Relaxed surfaces of LiFe2F7 (P21/c)

Miller indices refer to the conventional cell with roughly a = 12.5 Å, b = 4.9 Å, c = 7.3 Å, beta = 94.4°. A slab's termination, or an adsorbate's site, needn't be the most stable one. Unless it was free, the lattice is the bulk crystal's, which may come from another functional.

A (100) slab (28 F, 8 Fe and 4 Li atoms), relaxed in r2SCAN+U:
40
Lattice="4.9684 0 0 0 7.2991 0 0 0 25.3972" pbc="T T F"
F 2.807 1.283 7.137
F 4.645 4.932 7.137
F 0.382 0.29 7.824
Li 1.306 2.176 7.763
F 2.102 3.939 7.824
Li 1.178 5.825 7.763
Fe 3.735 0.786 8.649
Fe 3.717 4.436 8.649
F 4.521 2.653 8.659
F 2.931 6.303 8.659
F 2.151 1.499 9.665
F 0.334 5.148 9.666
F 4.604 0.598 10.397
F 2.849 4.248 10.398
F 0.616 3.005 11.336
F 1.868 6.655 11.336
Fe 1.208 1.169 11.355
Fe 1.276 4.819 11.356
F 2.764 1.704 12.371
F 4.689 5.354 12.371
F 0.28 0.877 13.026
F 2.204 4.527 13.027
Fe 3.692 1.413 14.041
Fe 3.761 5.063 14.042
F 4.352 3.226 14.061
F 3.1 6.875 14.061
F 2.12 1.983 15
F 0.365 5.633 15
F 4.635 1.083 15.732
F 2.818 4.733 15.732
Fe 1.251 1.795 16.748
F 0.447 3.578 16.738
Fe 1.233 5.445 16.748
F 2.037 7.228 16.738
Li 3.79 0.407 17.634
F 2.866 2.292 17.574
Li 3.662 4.055 17.634
F 4.586 5.942 17.573
F 0.323 1.299 18.26
F 2.161 4.948 18.261
